Relaxed structures from a DFT study of these cases:
- W on In's site near the interface of amorphous Al2O3 on amorphous In3GaZn2O8
- W on In's site with added H near the interface of amorphous Al2O3 on amorphous In3GaZn2O8

They can include metastable forms and reference structures, such as a clean host or a free molecule. Learned potentials proposed many of the starting structures, and made any amorphous part.

A periodic cell (Al52Ga10HIn29O158WZn20, charge +2), relaxed in r2SCAN:
271
Lattice="11 0 0 0 11 0 0 0 26.1985" pbc="T T T"
O 0.33 10.064 0.225
O 7.538 9.471 0.26
In 8.241 3.515 0.403
In 2.552 3.747 0.647
O 5.543 7.151 0.623
Zn 6.926 0.231 0.818
Zn 3.586 0.338 0.779
O 9.227 5.179 1.014
Ga 5.729 5.264 1.05
In 3.475 7.454 1.114
In 9.4 9.118 1.079
O 5.974 3.193 1.163
O 1.327 7.732 1.179
O 3.851 5.216 1.431
In 0.089 6.035 1.415
Zn 0.051 2.435 1.631
O 9.185 2.236 1.715
O 3.272 9.674 1.748
O 3.292 2.037 1.924
Zn 1.336 9.713 1.97
O 1.043 3.984 2.29
O 5.846 0.11 2.45
O 9.451 7.499 2.409
O 0.862 0.795 2.569
O 8.855 10.523 2.583
Zn 8.457 5.742 2.706
In 5.324 2.124 2.797
O 6.526 5.628 2.762
O 3.965 7.266 3.186
Zn 4.105 5.182 3.419
Ga 10.325 0.112 3.509
Ga 2.332 1.543 3.475
Zn 8.871 2.751 3.525
O 0.569 6.521 3.636
In 4.293 9.474 3.565
O 0.244 9.453 3.653
O 7.162 1.987 3.936
O 9.442 4.524 4.02
Ga 10.203 7.753 4.111
In 7.272 10.715 4.136
O 4.687 3.521 4.232
O 3.543 0.377 4.289
In 0.639 4.447 4.334
Zn 2.315 7.131 4.275
O 6.147 8.951 4.259
In 6.387 6.899 4.54
O 10.05 1.529 4.609
O 2.646 5.3 4.841
O 1.768 2.573 4.904
O 8.53 7.144 4.999
O 2.934 8.723 5.226
Zn 1.174 9.509 5.395
In 6.326 2.893 5.619
O 8.851 10.196 5.569
O 6.843 5.004 5.677
O 10.836 8.119 5.919
Zn 4.335 0.501 6.034
O 6.374 0.532 5.998
In 8.948 5.044 6.044
In 3.176 3.851 6.137
O 0.085 4.849 6.347
O 5.179 6.945 6.276
In 9.15 1.081 6.458
Zn 1.182 1.575 6.527
O 4.542 2.361 6.641
O 8.146 2.996 6.758
In 8.853 8.431 6.782
O 1.217 10.649 6.908
Zn 0.374 6.587 7.068
In 3.864 8.243 7.091
Zn 5.877 5.487 7.306
O 10.627 1.926 7.563
O 4.338 10.287 7.606
O 2.131 2.861 7.733
O 9.332 6.489 7.658
O 1.753 7.778 7.913
O 7.185 8.812 7.958
In 6.44 10.822 8.005
O 4.192 4.709 8.063
Ga 0.895 9.485 8.263
O 8.35 0.614 8.387
In 4.006 2.564 8.702
In 7.792 2.828 8.831
O 10.164 9.23 8.942
O 5.961 1.758 8.985
In 0.409 3.091 9.035
O 6.837 4.913 8.965
O 4.396 7.97 9.193
Zn 8.666 5.695 9.264
O 9.478 3.939 9.696
Zn 2.208 7.508 9.835
In 6.566 8.113 9.784
In 3.919 10.08 9.772
O 1.802 9.68 9.887
O 3.299 1.067 9.962
In 4.775 5.301 9.991
In 9.358 0.113 10.107
O 6.049 10.127 10.246
O 10.883 1.452 10.418
O 1.8 3.831 10.413
O 8.497 7.254 10.534
Ga 10.148 8.154 10.541
Zn 1.542 0.546 10.641
O 0.474 6.927 10.687
O 4.609 3.349 10.762
O 7.989 1.737 10.872
Zn 5.992 1.893 10.978
O 3.167 6.333 11.051
O 5.992 6.572 11.18
Ga 2.98 2.903 11.595
O 9.85 9.661 11.629
In 9.288 3.042 11.716
In 1.363 5.349 11.873
O 3.816 9.495 11.958
Zn 7.785 6.337 12.145
Zn 5.646 10.395 12.239
O 2.214 1.377 12.322
In 4.471 7.45 12.299
O 10.953 3.682 12.574
O 5.499 1.188 12.71
O 8.047 4.543 12.669
O 6.357 8.723 12.774
O 2.859 4.179 12.929
O 10.23 0.924 13.359
Ga 10.412 9.995 13.396
Ga 0.975 1.56 13.622
O 0.64 8.587 13.721
In 2.602 9.508 13.651
O 8.338 7.46 13.831
O 0.636 5.784 13.852
H 5.938 6.894 13.907
O 3.406 7.536 13.999
Ga 5.993 2.001 14.242
Al 10.937 4.235 14.241
O 5.743 3.821 14.263
Al 7.598 4.175 14.354
Zn 3.916 4.442 14.412
O 7.824 2.352 14.459
W 6.868 8.226 14.509
O 1.417 10.98 14.551
O 0.903 2.892 14.849
Al 0.674 7.19 14.845
O 6.427 10.023 14.883
O 9.395 9.981 14.925
O 9.421 4.483 15.123
In 9.22 1.075 15.36
O 7.241 5.6 15.483
O 3.094 9.356 15.732
O 5.319 1.455 15.923
O 4.051 5.756 15.923
O 10.196 7.251 15.851
Al 3.553 7.587 15.866
Al 8.927 6.006 16.027
O 5.639 7.657 15.961
O 1.87 6.815 16.081
O 3.035 3.498 16.302
Al 9.731 8.927 16.294
Al 1.844 10.489 16.286
Al 6.19 10.947 16.379
Al 5.731 5.766 16.49
O 7.999 8.321 16.466
Al 1.252 2.623 16.623
Al 2.338 5.167 16.696
O 10.416 2.045 16.795
O 7.85 0.334 16.857
O 2.089 1.105 16.878
O 0.286 9.688 16.916
Al 4.545 2.775 16.968
O 0.63 4.33 17.014
O 5.715 4.107 17.285
Al 9.797 3.615 17.409
Al 6.558 8.233 17.545
O 5.496 9.761 17.458
O 8.88 5.18 17.602
O 8.057 2.864 17.812
O 3.796 7.706 17.835
O 6.564 6.397 18.007
Al 7.265 4.409 18.157
O 2.581 10.212 18.209
Al 7.909 1.222 18.393
O 2.521 5.299 18.442
Al 4.062 9.347 18.378
O 4.199 1.949 18.454
Al 2.526 1.082 18.735
O 1.432 2.58 18.739
Al 0.81 9.608 18.668
Al 2.68 6.942 18.985
Al 1.105 4.374 19.136
O 6.455 0.592 19.175
O 10.211 3.501 19.198
O 1.305 7.994 19.166
O 6.875 8.537 19.27
O 10.123 9.097 19.264
O 9.322 0.884 19.394
O 0.799 0.217 19.525
Al 10.877 1.847 19.52
O 0.037 5.76 19.475
Al 7.201 6.793 19.747
O 7.486 4.736 19.896
Al 10.646 7.445 19.934
Al 5.052 1.525 19.994
Al 9.428 5.043 19.978
O 8.913 6.809 20.061
O 4.519 9.331 20.148
Al 6.364 9.98 20.322
Al 9.449 10.347 20.285
O 3.321 0.865 20.423
O 3.412 6.774 20.568
O 1.836 4.298 20.904
O 5.905 6.386 20.895
O 5.889 2.824 20.976
O 7.949 10.232 21.103
O 0.445 1.908 21.247
Al 6.099 4.626 21.349
Al 4.806 7.756 21.337
O 5.538 0.352 21.397
Al 0.948 0.195 21.463
O 2.049 9.812 21.538
Al 3.769 10.459 21.51
O 0.123 7.44 21.645
O 9.819 4.636 21.654
Al 2.922 5.492 21.669
O 10.407 10.403 21.734
O 6.158 8.784 21.972
Al 1.351 3.091 22.105
O 4.34 4.567 22.221
Al 6.483 1.666 22.322
Al 1.671 8.161 22.41
Al 0.084 5.763 22.554
O 3.6 8.292 22.597
O 8.144 2.276 22.697
Al 7.532 9.574 22.689
O 7.157 4.844 22.841
O 1.864 6.307 22.816
O 2.741 2.407 23.014
Al 8.785 4.067 22.98
O 0.624 4.048 23.344
O 3.951 10.906 23.314
O 0.989 0.423 23.425
Al 10.433 10.007 23.44
Al 4.116 3.391 23.531
O 8.961 8.902 23.492
O 6.995 0.082 23.584
O 5.558 2.375 23.7
O 9.805 5.884 23.803
Al 2.62 0.854 23.89
O 0.723 8.813 23.878
O 4.975 6.438 24.06
Al 6.52 5.758 24.242
Al 4.109 7.901 24.228
Al 8.517 1.496 24.277
Al 9.219 7.377 24.442
Al 5.378 10.795 24.373
O 9.811 0.32 24.582
O 9.316 3.347 24.607
O 5.351 9.089 24.832
O 7.52 7.111 24.854
Al 0.041 3.857 24.974
O 3.982 3.384 25.312
Al 0.5 0.608 25.384
O 2.783 8.033 25.361
O 2.316 0.608 25.566
Al 5.66 2.58 25.605
O 6.558 4.598 25.581
Al 0.992 8.405 25.639
O 7.432 1.778 25.669
O 10.241 7.76 25.823
Al 6.517 8.206 25.841
O 5.16 0.758 25.853
O 0.439 2.337 25.872
O 0.996 4.957 25.977

A periodic cell (Al52Ga10HIn29O158WZn20), relaxed in r2SCAN:
271
Lattice="11 0 0 0 11 0 0 0 26.1985" pbc="T T T"
O 7.552 9.487 0.226
O 0.345 10.069 0.192
In 8.214 3.542 0.407
In 2.545 3.732 0.643
O 5.521 7.154 0.578
Zn 3.623 0.333 0.784
Zn 7.011 0.265 0.841
O 9.224 5.205 0.964
Ga 5.71 5.267 1.034
O 5.966 3.195 1.138
In 3.457 7.455 1.105
In 9.41 9.125 1.068
O 1.314 7.735 1.153
O 3.836 5.217 1.403
In 0.093 6.022 1.422
Zn 0.029 2.406 1.637
O 9.158 2.247 1.686
O 3.267 9.664 1.725
O 3.274 2.035 1.901
Zn 1.332 9.736 1.962
O 1.023 3.967 2.263
O 5.841 0.13 2.393
O 9.437 7.502 2.373
O 8.833 10.558 2.523
O 0.837 0.778 2.562
O 6.519 5.63 2.718
Zn 8.446 5.754 2.677
In 5.308 2.13 2.786
O 3.939 7.251 3.165
Zn 4.09 5.184 3.409
Ga 10.281 0.089 3.537
Ga 2.313 1.536 3.46
Zn 8.846 2.752 3.51
O 0.548 6.501 3.595
O 0.212 9.437 3.609
In 4.263 9.454 3.567
O 7.142 1.991 3.918
O 9.422 4.53 3.974
Ga 10.182 7.734 4.084
In 7.235 10.72 4.112
O 3.543 0.377 4.245
O 4.677 3.527 4.204
O 6.143 8.934 4.18
In 0.619 4.42 4.316
Zn 2.288 7.116 4.271
In 6.367 6.887 4.533
O 10.047 1.558 4.581
O 2.615 5.285 4.806
O 1.759 2.567 4.886
O 8.51 7.138 4.957
O 2.905 8.72 5.188
Zn 1.142 9.498 5.363
O 8.877 10.214 5.473
In 6.298 2.888 5.617
O 6.815 5.005 5.663
O 10.819 8.1 5.874
Zn 4.286 0.503 6.018
O 6.328 0.512 5.953
In 8.922 5.027 6.012
In 3.145 3.876 6.153
O 0.059 4.829 6.313
O 5.135 6.942 6.253
In 9.138 1.089 6.434
Zn 1.178 1.565 6.517
O 4.506 2.358 6.616
O 8.132 2.992 6.736
In 8.834 8.444 6.738
O 1.209 10.633 6.869
Zn 0.346 6.568 7.052
In 3.813 8.238 7.082
Zn 5.862 5.507 7.312
O 10.628 1.854 7.575
O 9.322 6.489 7.607
O 4.279 10.296 7.591
O 2.1 2.855 7.72
O 1.704 7.771 7.89
O 7.14 8.82 7.88
O 4.155 4.703 8.025
In 6.39 10.824 7.977
Ga 0.855 9.483 8.23
O 8.307 0.607 8.339
In 3.972 2.549 8.691
In 7.764 2.8 8.833
O 10.106 9.21 8.883
O 5.913 1.731 8.971
In 0.372 3.068 9.039
O 6.806 4.886 8.96
Zn 8.677 5.606 9.165
O 4.318 7.974 9.183
O 9.455 3.877 9.69
In 6.499 8.086 9.7
Zn 2.16 7.524 9.824
In 3.861 10.103 9.758
O 1.744 9.682 9.866
O 3.219 1.097 10.003
In 4.673 5.297 9.97
In 9.257 0.051 10.091
O 5.995 10.1 10.232
O 1.799 3.783 10.394
O 8.429 7.163 10.441
Ga 10.073 8.063 10.414
O 10.783 1.417 10.452
Zn 1.447 0.499 10.665
O 4.591 3.338 10.746
O 0.444 6.912 10.673
O 7.941 1.677 10.87
Zn 5.989 1.941 10.987
O 3.113 6.357 11.067
O 5.908 6.558 11.163
Ga 2.95 2.812 11.559
O 9.757 9.515 11.603
In 9.379 2.822 11.786
Zn 7.666 5.976 11.783
In 1.367 5.336 11.861
O 3.753 9.513 11.978
Zn 5.586 10.426 12.183
O 2.12 1.325 12.336
In 4.426 7.482 12.297
O 10.861 3.975 12.486
O 8.009 4.405 12.649
O 5.465 1.214 12.734
O 6.313 8.755 12.799
O 2.873 4.121 12.879
O 10.061 1.368 13.35
Ga 9.959 9.18 13.385
Ga 0.881 1.462 13.641
In 2.495 9.506 13.649
O 8.537 7.827 13.811
O 0.605 8.427 13.777
H 6.023 6.917 13.886
O 0.853 5.699 14.035
O 3.392 7.557 14.032
Ga 5.938 2.067 14.247
Al 10.967 4.222 14.203
O 5.722 3.902 14.311
Al 7.6 4.196 14.351
Zn 3.883 4.51 14.351
W 6.905 8.277 14.485
O 7.731 2.403 14.597
O 1.374 10.969 14.605
O 0.935 2.883 14.805
O 6.425 10.027 14.9
O 9.523 10.048 14.933
Al 0.744 7.12 14.971
O 9.452 4.497 15.103
In 9.233 1.125 15.291
O 7.314 5.725 15.409
O 3.087 9.379 15.748
O 5.298 1.469 15.933
O 4.072 5.778 15.915
O 10.219 7.268 15.912
Al 3.586 7.625 15.883
Al 8.993 5.987 16.039
O 5.664 7.684 15.953
O 1.918 6.864 16.235
O 3.047 3.513 16.309
Al 9.757 8.978 16.335
Al 1.842 10.513 16.3
Al 5.774 5.799 16.434
Al 6.205 10.984 16.38
O 8.027 8.408 16.489
Al 1.268 2.637 16.566
Al 2.386 5.174 16.714
O 7.875 0.355 16.833
O 10.44 2.054 16.782
O 2.101 1.129 16.905
Al 4.564 2.806 16.958
O 0.307 9.708 16.969
O 0.665 4.326 17.053
O 5.76 4.136 17.237
Al 9.816 3.594 17.425
Al 6.575 8.261 17.529
O 5.512 9.794 17.456
O 8.899 5.163 17.597
O 8.073 2.868 17.837
O 3.856 7.728 17.862
O 6.605 6.409 17.977
Al 7.279 4.416 18.151
O 2.604 10.24 18.241
Al 7.936 1.218 18.377
Al 4.086 9.375 18.382
O 4.229 1.999 18.462
O 2.569 5.297 18.466
Al 2.554 1.117 18.743
Al 0.847 9.623 18.702
O 1.454 2.586 18.801
Al 2.712 6.954 18.975
Al 1.126 4.38 19.12
O 6.478 0.599 19.166
O 10.22 3.502 19.209
O 1.336 8.002 19.181
O 6.882 8.548 19.262
O 10.149 9.102 19.284
O 9.342 0.888 19.392
Al 10.9 1.856 19.54
O 0.051 5.768 19.452
O 0.807 0.225 19.562
Al 7.215 6.805 19.724
O 7.498 4.75 19.888
Al 10.667 7.448 19.926
Al 5.083 1.541 19.989
Al 9.446 5.05 19.967
O 8.928 6.815 20.044
O 4.539 9.35 20.152
Al 6.38 9.991 20.314
Al 9.474 10.358 20.29
O 3.354 0.884 20.421
O 3.426 6.792 20.573
O 1.829 4.326 20.916
O 5.918 6.397 20.874
O 5.919 2.836 20.97
O 7.966 10.235 21.093
O 0.438 1.92 21.276
Al 6.116 4.639 21.336
Al 4.822 7.767 21.338
O 5.565 0.365 21.388
Al 0.952 0.21 21.489
O 2.06 9.83 21.534
Al 3.783 10.474 21.506
O 9.839 4.649 21.642
O 0.139 7.442 21.638
Al 2.933 5.509 21.667
O 10.412 10.415 21.752
O 6.176 8.788 21.966
Al 1.353 3.111 22.109
O 4.351 4.571 22.198
Al 6.508 1.674 22.323
Al 1.685 8.177 22.403
Al 0.099 5.773 22.549
O 3.611 8.32 22.588
O 8.164 2.3 22.692
Al 7.54 9.591 22.682
O 7.169 4.867 22.826
O 1.88 6.324 22.82
O 2.749 2.424 23.003
Al 8.805 4.111 22.981
O 3.968 10.928 23.302
O 1.016 0.435 23.43
O 0.627 4.067 23.351
Al 4.129 3.404 23.516
O 8.961 8.909 23.484
Al 10.43 10.008 23.451
O 6.998 0.093 23.564
O 5.571 2.395 23.682
O 9.784 5.893 23.771
Al 2.645 0.877 23.895
O 0.731 8.823 23.862
O 4.976 6.452 23.996
Al 6.514 5.774 24.226
Al 4.114 7.913 24.219
Al 8.558 1.548 24.279
Al 9.208 7.383 24.433
Al 5.394 10.805 24.367
O 9.826 0.341 24.57
O 9.327 3.363 24.6
O 7.51 7.124 24.84
O 5.356 9.099 24.815
Al 0.049 3.859 24.985
O 3.981 3.391 25.29
O 2.783 8.035 25.34
Al 0.526 0.614 25.376
O 2.34 0.625 25.567
O 7.442 1.794 25.647
Al 5.658 2.579 25.591
O 6.544 4.61 25.555
Al 0.994 8.408 25.628
O 5.164 0.774 25.827
O 10.239 7.777 25.79
Al 6.518 8.224 25.838
O 0.446 2.338 25.865
O 1.004 4.968 25.965

A periodic cell (Al52Ga10HIn29O158WZn20, charge +3, net moment 1 μB), relaxed in r2SCAN:
271
Lattice="11 0 0 0 11 0 0 0 26.1985" pbc="T T T"
O 0.335 10.042 0.232
O 7.545 9.464 0.265
In 8.207 3.536 0.407
O 5.429 7.099 0.389
In 2.542 3.711 0.634
Zn 6.969 0.246 0.815
Zn 3.62 0.307 0.767
O 9.181 5.21 0.977
Ga 5.687 5.255 1.002
O 6.001 3.218 1.121
In 3.434 7.426 1.146
In 9.408 9.11 1.092
O 1.304 7.715 1.192
O 3.824 5.192 1.415
In 0.068 6.009 1.44
Zn 0.039 2.42 1.642
O 9.175 2.244 1.683
O 3.265 9.647 1.739
O 3.28 2.019 1.888
Zn 1.332 9.711 1.988
O 1.019 3.975 2.293
O 5.832 0.128 2.399
O 9.428 7.491 2.405
O 0.848 0.788 2.564
O 8.83 10.547 2.55
O 6.484 5.689 2.684
Zn 8.414 5.756 2.691
In 5.323 2.132 2.755
O 3.957 7.231 3.19
Zn 4.071 5.154 3.414
Ga 10.297 0.114 3.504
Ga 2.32 1.555 3.462
Zn 8.85 2.756 3.5
O 0.534 6.503 3.641
O 0.197 9.446 3.631
In 4.248 9.466 3.582
O 7.147 1.995 3.915
O 9.395 4.535 3.997
Ga 10.16 7.737 4.113
In 7.23 10.72 4.107
O 4.662 3.493 4.188
O 6.12 8.947 4.207
O 3.507 0.37 4.27
In 0.598 4.425 4.342
Zn 2.285 7.105 4.278
In 6.328 6.897 4.535
O 10.031 1.545 4.59
O 2.613 5.279 4.838
O 1.747 2.568 4.902
O 8.475 7.139 4.988
O 2.892 8.709 5.196
Zn 1.128 9.495 5.367
O 8.795 10.211 5.55
In 6.272 2.892 5.595
O 6.766 5.007 5.677
O 6.287 0.542 5.94
O 10.781 8.118 5.906
Zn 4.247 0.534 6.031
In 8.881 5.051 6.023
In 3.112 3.875 6.188
O 0.023 4.822 6.349
O 5.132 6.965 6.282
In 9.092 1.106 6.425
Zn 1.159 1.542 6.503
O 4.495 2.388 6.652
O 8.091 3.012 6.766
In 8.793 8.443 6.777
O 1.256 10.623 6.875
Zn 0.306 6.573 7.058
In 3.79 8.245 7.086
Zn 5.79 5.49 7.317
O 10.61 1.789 7.579
O 9.267 6.488 7.639
O 4.277 10.3 7.606
O 2.073 2.844 7.741
O 1.691 7.764 7.886
In 6.368 10.82 7.93
O 7.125 8.84 7.974
O 4.135 4.707 8.12
Ga 0.84 9.478 8.222
O 8.249 0.643 8.34
In 3.952 2.564 8.726
In 7.673 2.815 8.836
O 10.093 9.214 8.867
O 5.868 1.682 9.019
In 0.335 3.051 8.997
O 6.752 4.923 9.024
Zn 8.606 5.676 9.235
O 4.302 7.979 9.193
O 9.434 3.931 9.669
Zn 2.151 7.5 9.8
In 6.45 8.077 9.769
In 3.852 10.091 9.763
O 1.724 9.686 9.856
In 9.254 0.104 10.032
O 3.22 1.083 10.013
In 4.784 5.277 10.072
O 10.765 1.435 10.44
O 1.712 3.707 10.45
Ga 10.048 8.105 10.437
O 5.972 10.042 10.416
O 8.395 7.211 10.495
Zn 1.431 0.531 10.611
O 0.41 6.914 10.661
O 4.577 3.309 10.809
O 7.913 1.764 10.868
Zn 5.931 1.822 11.04
O 3.087 6.271 11.01
O 5.855 6.684 11.408
O 9.657 9.616 11.53
Ga 2.943 2.788 11.616
In 9.26 3.068 11.655
In 1.337 5.273 11.79
O 3.652 9.415 11.936
Zn 7.69 6.386 12.166
O 2.14 1.247 12.346
Zn 5.467 10.29 12.283
In 4.168 7.376 12.426
O 10.942 3.321 12.699
O 8.177 4.632 12.723
O 5.452 1.102 12.796
O 2.815 4.113 12.936
Ga 10.158 9.895 13.271
O 10.183 0.749 13.521
O 7.909 7.94 13.502
In 2.387 9.663 13.537
Ga 0.897 1.564 13.628
O 0.5 5.708 13.698
O 0.474 8.679 13.677
O 5.54 8.794 13.682
O 2.756 7.495 13.941
O 5.759 3.763 14.226
Al 10.991 4.13 14.243
Ga 5.999 1.904 14.328
Al 7.556 4.129 14.305
H 4.91 9.16 14.337
Zn 3.93 4.429 14.405
O 7.836 2.337 14.453
Al 0.868 7.153 14.585
O 1.496 0.079 14.682
O 0.993 2.856 14.927
W 7.3 8.849 14.905
O 9.189 9.749 14.899
O 6.684 10.533 15.012
O 9.585 4.299 15.292
In 9.227 1.112 15.409
O 7.432 5.615 15.369
O 4.353 6.058 15.553
O 3.233 9.342 15.614
O 10.253 7.213 15.65
Al 3.382 7.554 15.835
O 6.106 7.829 15.923
Al 9.113 5.889 15.977
O 5.352 1.591 16.082
O 1.817 6.692 16.084
O 3.139 3.716 16.273
Al 5.915 5.903 16.334
Al 9.979 8.854 16.293
Al 2.037 10.526 16.314
Al 1.247 2.561 16.683
O 8.233 8.535 16.699
Al 2.186 5.135 16.809
O 2.251 1.16 16.923
O 10.475 1.989 16.887
O 0.442 9.659 16.889
Al 6.26 0.31 16.957
O 8.055 0.389 16.966
Al 4.58 2.957 17.032
O 0.642 4.287 17.078
O 5.787 4.269 17.197
Al 9.858 3.657 17.349
O 5.603 9.763 17.506
O 8.996 5.274 17.615
Al 6.707 8.269 17.647
O 8.145 2.99 17.685
O 3.827 7.677 17.783
O 6.687 6.443 17.96
Al 7.338 4.524 18.081
O 2.67 10.198 18.152
Al 8.08 1.415 18.406
Al 4.14 9.31 18.378
O 4.141 2.2 18.54
O 2.55 5.308 18.508
O 6.397 0.986 18.717
Al 0.918 9.596 18.683
Al 2.591 1.139 18.772
O 1.452 2.59 18.763
Al 2.819 6.934 19.087
O 10.226 3.501 19.191
Al 1.134 4.358 19.216
O 1.417 7.98 19.207
O 10.217 9.092 19.249
O 6.901 8.472 19.363
O 0.855 0.229 19.488
O 9.331 0.913 19.505
Al 10.904 1.85 19.514
O 0.091 5.759 19.495
O 7.546 4.733 19.843
Al 7.26 6.735 19.779
Al 5.108 1.562 19.935
Al 10.707 7.439 19.95
Al 9.478 5.039 19.968
O 8.969 6.808 20.082
O 4.534 9.343 20.119
Al 9.448 10.3 20.27
O 3.412 0.813 20.396
Al 6.303 9.704 20.526
O 3.521 6.71 20.693
O 1.844 4.253 20.945
O 5.999 6.306 20.939
O 5.963 2.809 20.969
O 7.961 10.08 21.079
O 5.758 0.347 21.19
O 0.444 1.891 21.242
Al 6.173 4.559 21.342
Al 0.919 0.179 21.448
Al 3.709 10.324 21.445
O 1.987 9.777 21.467
O 9.865 4.624 21.647
Al 2.927 5.418 21.721
O 0.143 7.425 21.667
O 10.383 10.392 21.732
Al 4.917 7.427 21.825
Al 1.328 3.052 22.139
O 6.173 8.724 22.082
Al 6.576 1.619 22.278
O 4.367 4.51 22.259
Al 1.672 8.148 22.424
Al 0.096 5.754 22.567
O 3.556 8.403 22.632
O 8.206 2.286 22.702
Al 7.599 9.553 22.73
O 7.197 4.823 22.836
O 1.883 6.287 22.84
O 2.726 2.353 22.999
Al 8.843 4.101 23.005
O 4.02 10.93 23.188
O 1.002 0.378 23.379
O 0.627 4.035 23.369
Al 10.473 10.013 23.447
O 7.027 0.068 23.535
Al 4.131 3.281 23.499
O 9.011 8.896 23.53
O 5.082 6.681 23.59
O 5.574 2.274 23.657
Al 2.639 0.778 23.833
O 9.769 5.862 23.782
O 0.746 8.804 23.892
Al 6.504 5.798 24.159
Al 8.595 1.55 24.293
Al 4.093 8.012 24.268
Al 5.407 10.867 24.324
Al 9.217 7.357 24.459
O 9.857 0.336 24.592
O 9.352 3.338 24.636
O 7.491 7.135 24.816
O 5.342 9.163 24.845
Al 0.074 3.824 25.007
O 3.985 3.355 25.271
Al 0.544 0.576 25.41
O 2.772 7.972 25.376
O 2.359 0.499 25.508
O 6.45 4.629 25.482
O 7.446 1.793 25.638
Al 5.669 2.577 25.571
Al 0.982 8.377 25.656
O 5.171 0.775 25.832
O 10.238 7.735 25.829
Al 6.509 8.24 25.826
O 0.529 2.311 25.884
O 0.993 4.953 25.991
